Relaxed surfaces of ZnPd3Se4 (P-43n)

Miller indices refer to the conventional cell with roughly a = 6.8 Å. A slab's termination, or an adsorbate's site, needn't be the most stable one. Unless it was free, the lattice is the bulk crystal's, which may come from another functional.

A (110) slab (36 Pd, 48 Se and 12 Zn atoms), relaxed in r2SCAN with the first 36 atoms held:
96
Lattice="6.8338 0 0 0 19.3289 0 0 0 28.7767" pbc="T T F"
Pd 3.417 6.04 11.972
Pd 0 8.456 11.972
Pd 3.417 15.705 11.972
Pd 0 18.121 11.972
Se 4.824 0 12.754
Se 1.407 4.832 12.754
Se 4.824 9.664 12.754
Se 1.407 14.497 12.754
Pd 1.708 2.416 13.18
Pd 5.125 2.416 13.18
Pd 1.708 12.081 13.18
Pd 5.125 12.081 13.18
Se 1.407 0 13.607
Se 4.824 4.832 13.607
Se 1.407 9.664 13.607
Se 4.824 14.497 13.607
Pd 0 6.04 14.388
Pd 3.417 8.456 14.388
Pd 0 15.705 14.388
Pd 3.417 18.121 14.388
Zn 0 0 15.596
Se 5.427 1.99 15.596
Se 2.01 2.843 15.596
Zn 3.417 4.832 15.596
Se 2.01 6.822 15.596
Se 5.427 7.675 15.596
Zn 0 9.664 15.596
Se 5.427 11.654 15.596
Se 2.01 12.507 15.596
Zn 3.417 14.497 15.596
Se 2.01 16.486 15.596
Se 5.427 17.339 15.596
Pd 3.417 1.208 16.804
Pd 0 3.624 16.804
Pd 3.417 10.873 16.804
Pd 0 13.289 16.804
Se 5.109 0.523 7.835
Se 1.69 4.313 7.841
Se 4.249 5.342 7.842
Se 0.831 18.821 7.841
Se 0.267 8.833 8.278
Se 3.686 15.328 8.28
Pd 2.758 0.859 8.46
Pd 6.172 3.971 8.461
Pd 5.159 7.476 8.518
Se 4.49 9.943 8.541
Se 1.075 14.22 8.541
Pd 1.745 16.688 8.517
Pd 0.972 6.492 8.729
Pd 4.391 17.674 8.729
Pd 0.018 1.267 9.425
Pd 3.435 3.565 9.425
Pd 6.483 10.77 9.712
Pd 3.066 13.391 9.713
Se 2.027 1.978 10.731
Se 5.444 2.854 10.73
Zn 0.085 4.885 10.721
Se 1.992 7.598 10.746
Zn 3.406 9.643 10.703
Zn 6.821 14.518 10.702
Se 5.408 16.564 10.746
Zn 3.501 19.277 10.722
Se 1.817 11.525 10.754
Se 5.235 12.635 10.755
Se 5.43 6.816 10.889
Se 2.013 17.346 10.889
Se 1.378 0.04 17.594
Se 4.771 4.787 17.619
Se 1.372 9.761 17.606
Se 4.88 14.547 17.605
Pd 1.377 7.313 17.927
Pd 5.141 7.214 18.039
Pd 1.66 16.903 17.976
Pd 5.368 16.987 18.062
Se 1.439 14.48 18.421
Se 4.738 19.324 18.527
Se 1.312 4.871 18.554
Se 4.818 9.664 18.586
Pd 6.733 1.295 19.23
Pd 3.34 3.467 19.209
Pd 6.825 11.115 19.196
Pd 3.456 13.261 19.194
Pd 3.194 6.21 19.729
Zn 2.635 0.03 19.934
Pd 0.004 8.465 19.91
Zn 6.412 14.49 20.011
Zn 6.297 4.675 20.114
Zn 2.943 9.752 20.163
Se 1.61 17.131 20.421
Se 1.955 11.882 20.544
Se 6.031 16.847 20.507
Se 1.818 2.138 20.611
Se 5.235 2.63 20.611
Se 5.347 12.483 20.614
Se 5.333 6.775 20.763
Se 1.991 7.777 21.119

A (110) slab (18 Pd, 24 Se and 6 Zn atoms), relaxed in r2SCAN with the first 16 atoms held:
48
Lattice="6.8338 0 0 0 9.6645 0 0 0 27.5686" pbc="T T F"
Zn 3.417 0 11.972
Se 2.01 1.99 11.972
Se 5.427 2.843 11.972
Zn 0 4.832 11.972
Se 5.427 6.822 11.972
Se 2.01 7.675 11.972
Pd 3.417 6.04 13.18
Pd 0 8.456 13.18
Se 4.824 0 13.962
Se 1.407 4.832 13.962
Pd 1.708 2.416 14.388
Pd 5.125 2.416 14.388
Se 1.407 0 14.815
Se 4.824 4.832 14.815
Pd 0 6.04 15.596
Pd 3.417 8.456 15.596
Se 5.307 2.063 6.963
Se 1.881 2.626 6.998
Se 6.013 7.346 7.072
Se 1.59 7.011 7.156
Zn 6.392 0.059 7.561
Zn 2.639 4.765 7.639
Pd 6.761 3.48 8.339
Pd 3.418 1.266 8.369
Se 4.756 4.816 9.021
Se 1.425 0.02 9.146
Pd 5.353 7.176 9.502
Pd 1.649 7.254 9.593
Se 1.374 4.783 9.969
Se 4.865 9.635 9.953
Pd 0.005 1.216 10.774
Pd 3.415 3.622 10.754
Se 5.389 1.96 16.775
Se 1.992 2.856 16.778
Se 2.033 6.799 16.801
Se 5.457 7.716 16.75
Zn 0.101 0.04 16.883
Zn 3.529 4.817 16.91
Pd 3.325 1.095 18.028
Pd 6.771 3.696 18.012
Pd 4.897 7.153 19.029
Pd 1.088 7.344 18.97
Se 1.279 0.13 19.099
Se 4.783 4.69 19.113
Pd 2.631 3.502 19.197
Pd 6.006 1.412 19.257
Se 0.989 5.115 19.743
Se 4.449 9.366 19.728

A (211) slab (24 Pd, 32 Se and 8 Zn atoms), relaxed in r2SCAN with the first 24 atoms held:
64
Lattice="9.6645 0 0 0 11.8365 0 0 0 24.7421" pbc="T T F"
Se 2.843 5.106 10.874
Se 6.822 5.106 10.874
Se 2.843 11.024 10.874
Se 6.822 11.024 10.874
Pd 8.456 0.986 11.325
Pd 1.208 6.905 11.325
Se 0 3.133 11.53
Se 0 9.052 11.53
Zn 4.832 0 12.022
Se 4.832 2.437 12.022
Pd 2.416 2.959 12.022
Zn 4.832 5.918 12.022
Se 4.832 8.355 12.022
Pd 7.248 8.877 12.022
Pd 8.456 4.932 12.72
Pd 1.208 10.85 12.72
Se 1.99 1.161 13.664
Se 7.675 1.161 13.664
Se 1.99 7.079 13.664
Se 7.675 7.079 13.664
Pd 6.04 2.959 14.115
Pd 3.624 8.877 14.115
Se 4.832 5.106 14.32
Se 4.832 11.024 14.32
Se 2.052 3.154 8.046
Se 7.543 3.358 8.011
Se 7.612 9.072 8.046
Se 2.121 9.276 8.011
Pd 7.383 1.043 8.52
Se 4.843 1.095 8.503
Pd 2.282 6.961 8.52
Se 4.822 7.014 8.503
Pd 3.747 4.743 8.71
Pd 5.917 10.661 8.71
Zn 9.648 3.872 9.134
Zn 0.016 9.791 9.134
Se 0.006 0.448 9.216
Se 9.658 6.366 9.216
Pd 2.409 1.114 9.319
Pd 7.256 7.032 9.319
Pd 5.957 3.063 9.866
Pd 3.707 8.981 9.866
Se 0.064 4.345 14.742
Se 9.6 10.263 14.742
Pd 2.443 4.909 14.826
Pd 7.221 10.827 14.826
Zn 0.016 1.9 14.877
Zn 9.648 7.818 14.877
Pd 3.608 1.004 15.535
Pd 6.057 6.923 15.535
Se 2.734 3.105 16.533
Se 6.822 3.213 16.461
Se 6.93 9.024 16.533
Se 2.843 9.132 16.461
Pd 8.47 5.034 16.634
Pd 1.194 10.953 16.634
Pd 7.137 0.879 17.077
Se 9.542 1.063 17.117
Zn 4.699 4.289 17.09
Pd 2.527 6.797 17.077
Se 0.123 6.981 17.117
Zn 4.965 10.208 17.09
Se 4.776 0.657 17.681
Se 4.889 6.575 17.681

A (100) slab (24 Pd, 32 Se and 8 Zn atoms), relaxed in r2SCAN:
64
Lattice="6.8338 0 0 0 13.6676 0 0 0 27.9476" pbc="T T F"
Se 4.839 1.865 8.192
Pd 6.799 3.346 8.17
Zn 3.034 3.359 8.18
Se 5.022 5.086 8.355
Se 1.612 5.26 8.456
Pd 6.57 7.037 8.691
Se 5.002 8.867 8.667
Se 1.834 11.808 8.804
Se 1.655 8.624 8.867
Pd 3.492 7.05 9.02
Se 5.306 12.105 9.02
Pd 3.418 13.604 8.989
Se 1.42 1.519 9.079
Pd 4.965 3.424 10.297
Zn 6.805 13.476 10.348
Pd 1.689 3.585 10.483
Pd 1.78 10.337 10.728
Pd 5.07 10.294 10.662
Zn 0.568 7.626 10.994
Se 5.437 1.449 11.716
Se 1.466 5.567 11.924
Se 1.372 12.367 12.065
Pd 3.412 0.116 12.186
Se 5.46 8.388 12.18
Se 4.901 4.879 12.348
Pd 3.507 6.894 12.31
Se 2.034 2.147 12.434
Se 4.797 11.787 12.622
Se 2.065 8.898 12.784
Pd 6.807 1.847 13.733
Zn 3.409 3.634 13.808
Pd 0.032 5.195 13.875
Zn 3.425 10.468 14.14
Pd 6.801 12.028 14.073
Pd 0.027 8.68 14.215
Se 4.769 2.065 15.164
Se 2.037 4.953 15.325
Se 4.8 8.981 15.514
Pd 3.327 0.06 15.637
Se 1.933 11.712 15.6
Se 1.373 1.554 15.768
Pd 3.422 6.95 15.761
Se 5.462 5.533 15.883
Se 5.367 12.401 16.024
Se 1.396 8.283 16.231
Zn 6.266 0.793 16.954
Pd 5.054 3.503 17.22
Pd 1.764 3.461 17.285
Pd 5.145 10.419 17.464
Zn 0.029 6.643 17.6
Pd 1.868 10.258 17.651
Pd 3.342 0.216 18.928
Se 1.528 5.271 18.928
Se 5.414 8.353 18.869
Pd 3.415 6.77 18.959
Se 5.179 1.791 19.08
Se 5 4.975 19.143
Pd 0.263 0.203 19.257
Se 1.832 2.033 19.28
Se 5.221 12.094 19.492
Se 1.811 11.919 19.592
Se 1.995 8.699 19.755
Pd 0.035 10.18 19.777
Zn 3.799 10.192 19.767

A (111) slab (18 Pd, 24 Se and 6 Zn atoms), relaxed in r2SCAN with the first 18 atoms held:
48
Lattice="9.6645 0 0 4.8322 8.3697 0 0 0 25.6526" pbc="T T F"
Zn 0 0 10.622
Se 9.664 5.58 11.085
Pd 8.456 3.487 11.608
Pd 12.081 5.58 11.608
Pd 8.456 7.672 11.608
Se 2.843 1.641 11.782
Se 6.822 1.641 11.782
Se 4.832 5.087 11.782
Zn 4.832 2.79 12.594
Se 0 0 13.058
Pd 7.248 0 13.581
Pd 1.208 2.092 13.581
Pd 6.04 6.277 13.581
Se 7.675 4.431 13.755
Se 11.654 4.431 13.755
Se 9.664 7.877 13.755
Zn 9.664 5.58 14.567
Se 4.832 2.79 15.031
Se 0 0 7.214
Pd 8.585 2.097 7.834
Se 7.665 4.326 7.819
Se 11.75 4.475 7.819
Pd 13.22 6.386 7.834
Se 9.578 7.938 7.819
Pd 7.188 8.256 7.834
Zn 9.664 5.58 8.508
Se 4.832 2.79 8.979
Pd 5.936 0.699 9.652
Pd 2.47 2.879 9.652
Pd 6.091 4.791 9.652
Se 9.729 2.314 9.889
Se 6.804 7.156 9.889
Se 12.46 7.269 9.889
Pd 3.667 0.687 15.619
Pd 7.235 2.832 15.619
Pd 3.594 4.85 15.619
Se 9.64 2.317 15.74
Se 6.851 7.232 15.74
Se 12.502 7.19 15.74
Zn 0 0 16.309
Se 9.664 5.58 17.049
Pd 11.136 3.624 17.099
Pd 7.235 5.283 17.099
Pd 10.623 7.832 17.099
Se 6.892 1.548 17.725
Se 2.727 1.627 17.725
Se 4.878 5.194 17.725
Zn 4.832 2.79 17.863

A (221) slab (30 Pd, 40 Se and 10 Zn atoms), relaxed in r2SCAN with the first 29 atoms held:
80
Lattice="9.6645 0 0 4.8322 14.4967 0 0 0 25.6697" pbc="T T F"
Se 9.664 5.211 10.758
Zn 4.832 0 11.026
Pd 3.624 3.624 11.026
Pd 10.873 10.873 11.026
Se 9.664 8.717 11.093
Pd 7.248 8.859 11.595
Se 1.99 1.895 11.696
Se 7.675 1.895 11.696
Se 4.832 8.433 11.897
Zn 9.664 3.221 12.165
Pd 10.873 6.846 12.165
Se 4.832 11.938 12.232
Pd 13.289 14.094 12.165
Pd 7.248 12.081 12.734
Se 2.843 5.117 12.835
Se 6.822 5.117 12.835
Se 9.664 11.654 13.036
Pd 6.04 2.819 13.304
Zn 4.832 6.443 13.304
Pd 3.624 10.067 13.304
Se 4.832 0.663 13.371
Pd 2.416 0.805 13.873
Se 7.675 8.338 13.974
Se 11.654 8.338 13.974
Se 9.664 0.379 14.175
Pd 8.456 6.04 14.443
Zn 9.664 9.664 14.443
Pd 10.873 13.289 14.443
Se 9.664 3.885 14.51
Se 2.503 3.036 6.993
Se 10.451 10.063 7.688
Se 9.801 13.502 7.722
Pd 3.613 1.001 7.831
Zn 3.692 4.737 7.974
Se 7.754 6.541 8.164
Se 11.67 6.581 8.17
Se 4.87 13.359 8.295
Pd 12.123 13.695 8.351
Zn 9.618 7.962 8.696
Se 9.591 2.143 8.752
Pd 10.79 4.265 8.787
Pd 8.862 11.571 8.915
Pd 7.293 2.12 9.34
Pd 5.975 7.714 9.267
Se 6.907 9.948 9.338
Se 12.303 9.948 9.297
Se 4.856 1.989 9.621
Pd 1.27 0.391 9.789
Zn 5.131 11.541 9.806
Se 4.816 5.55 9.878
Pd 3.343 7.64 9.961
Pd 7.326 5.559 10.399
Se 7.712 13.114 10.519
Se 11.664 13.17 10.632
Pd 2.412 3.988 15.035
Se 12.708 11.729 14.955
Se 6.897 11.496 15.153
Se 4.853 3.673 15.328
Se 4.827 7.117 15.642
Pd 8.416 2.016 15.65
Pd 6.029 9.228 15.657
Zn 5.075 12.965 15.739
Pd 2.452 6.946 15.942
Pd 12.439 9.728 16.243
Se 2.846 0.043 16.269
Se 6.733 0.282 16.322
Pd 8.924 12.387 16.29
Zn 4.671 1.562 16.388
Se 9.79 6.634 16.462
Pd 6.104 5.346 16.682
Se 10.089 10.328 16.91
Pd 11.785 12.501 17.222
Pd 0.762 0.948 17.302
Se 2.026 3.075 17.346
Zn 9.668 4.33 17.327
Pd 8.501 8.426 17.438
Se 7.493 3.45 17.549
Se 14.075 13.319 18.003
Se 6.225 9.2 18.138
Se 6.868 6.915 18.402

A (321) slab (36 Pd, 48 Se and 12 Zn atoms), relaxed in r2SCAN with the first 38 atoms held:
96
Lattice="11.8365 0 0 3.9455 14.7627 0 0 0 25.2385" pbc="T T F"
Se 7.079 5.645 10.793
Se 12.997 5.645 10.793
Pd 10.85 0.264 10.927
Se 5.106 2.729 10.9
Se 11.024 2.729 10.9
Pd 8.877 3.954 10.927
Se 7.079 9.552 11.545
Se 12.997 9.552 11.545
Pd 6.905 1.318 11.84
Pd 4.932 5.009 11.84
Pd 0.986 3.691 12.297
Zn 1.973 7.381 12.297
Se 4.409 7.381 12.297
Zn 7.891 7.381 12.297
Se 10.328 7.381 12.297
Pd 2.959 11.072 12.297
Se 3.133 0.372 12.619
Se 9.052 0.372 12.619
Se 5.106 12.22 12.726
Se 11.024 12.22 12.726
Pd 10.85 9.754 12.753
Pd 8.877 13.445 12.753
Se 3.133 4.28 13.371
Se 9.052 4.28 13.371
Pd 6.905 10.808 13.667
Pd 4.932 14.499 13.667
Zn 3.945 2.109 14.123
Se 6.382 2.109 14.123
Zn 9.864 2.109 14.123
Se 12.3 2.109 14.123
Pd 10.85 5.8 14.123
Pd 12.823 13.181 14.123
Se 3.133 9.863 14.446
Se 9.052 9.863 14.446
Pd 6.905 4.482 14.58
Se 7.079 6.947 14.553
Se 12.997 6.947 14.553
Pd 4.932 8.172 14.58
Se 10.966 0.853 6.664
Se 7.36 13.789 6.96
Se 13.668 13.724 7.273
Pd 5.207 14.726 7.379
Se 5.026 5.797 7.61
Se 10.577 5.008 7.917
Pd 9.16 1.128 8.315
Pd 3.569 12.47 8.365
Se 2.638 3.066 8.474
Se 8.71 3.539 8.534
Pd 7.31 11.943 8.493
Se 5.218 10.655 8.6
Pd 9.065 13.955 8.67
Pd 6.867 6.953 8.789
Se 11.036 10.816 8.823
Zn 5.102 3.893 8.872
Zn 12.245 3.67 9.005
Se 9.029 7.951 9.024
Se 3.11 8.076 8.979
Pd 2.966 5.63 9.063
Pd 12.877 9.27 9.218
Se 7.187 0.252 9.598
Se 1.188 0.097 9.814
Pd 10.715 6.468 10.013
Pd 9.007 10.163 10.096
Zn 11.702 12.67 10.244
Pd 4.977 8.912 10.385
Zn 5.696 12.532 10.367
Pd 2.941 1.624 10.5
Se 8.491 12.554 10.535
Se 14.228 12.663 10.497
Se 9.156 13.772 15.195
Se 14.966 13.774 15.172
Pd 2.898 5.434 15.526
Pd 12.785 9.236 15.457
Zn 10.256 11.657 15.513
Pd 7.187 0.342 15.596
Zn 4.073 11.639 15.74
Pd 9.06 7.709 15.897
Se 6.43 11.815 15.946
Se 12.516 11.618 16.109
Pd 1.21 3.195 16.329
Se 10.987 4.559 16.259
Se 5.138 4.815 16.342
Pd 7.326 9.66 16.368
Pd 7.049 14.201 16.386
Se 8.992 1.68 16.453
Se 3.427 1.851 16.528
Pd 5.957 2.574 16.65
Pd 11.252 0.763 16.794
Pd 8.63 4.01 16.829
Se 5.135 8.81 17.007
Se 11.041 8.583 17.11
Zn 6.288 6.767 17.317
Zn 12.066 6.476 17.385
Se 8.518 6.237 17.838
Se 5.163 14.444 17.823
Se 2.081 5.052 17.85
